Relaxed crystal structures

YFe2O4 (P21/m), relaxed in r2SCAN+U:
{"group": "P2_1/m", "cell": {"a": 6.198, "b": 3.497, "c": 8.409, "beta": 104.13}, "sites": [["Y", "2e", 0.2381, 0.25, -0.0244], ["Fe", "2e", 0.4682, 0.25, 0.647], ["Fe", "2e", 0.0605, 0.25, 0.3674], ["O", "2e", 0.5573, 0.25, 0.8822], ["O", "2e", 0.9773, 0.25, 0.1289], ["O", "2e", 0.4008, 0.25, 0.3881], ["O", "2e", 0.1554, 0.25, 0.6229]]}

Ba4FeO5 (Cmcm), relaxed in r2SCAN+U:
{"group": "Cmcm", "cell": {"a": 3.914, "b": 50.354, "c": 3.999}, "sites": [["Ba", "4c", 0, 0.1135, 0.25], ["Ba", "4c", 0, 0.2227, 0.25], ["Ba", "4c", 0, 0.332, 0.25], ["Ba", "4c", 0, 0.4422, 0.25], ["Fe", "4c", 0, 0.0211, 0.25], ["O", "4c", 0, 0.0603, 0.25], ["O", "4c", 0, 0.1681, 0.25], ["O", "4c", 0, 0.2774, 0.25], ["O", "4c", 0, 0.3869, 0.25], ["O", "4c", 0, 0.9813, 0.25]]}

Ba4FeO5 (Cmcm), relaxed in PBE+U:
{"group": "Cmcm", "cell": {"a": 3.94, "b": 50.593, "c": 4.028}, "sites": [["Ba", "4c", 0, 0.1136, 0.25], ["Ba", "4c", 0, 0.2227, 0.25], ["Ba", "4c", 0, 0.3319, 0.25], ["Ba", "4c", 0, 0.442, 0.25], ["Fe", "4c", 0, 0.0213, 0.25], ["O", "4c", 0, 0.0607, 0.25], ["O", "4c", 0, 0.1682, 0.25], ["O", "4c", 0, 0.2774, 0.25], ["O", "4c", 0, 0.3868, 0.25], ["O", "4c", 0, 0.9811, 0.25]]}
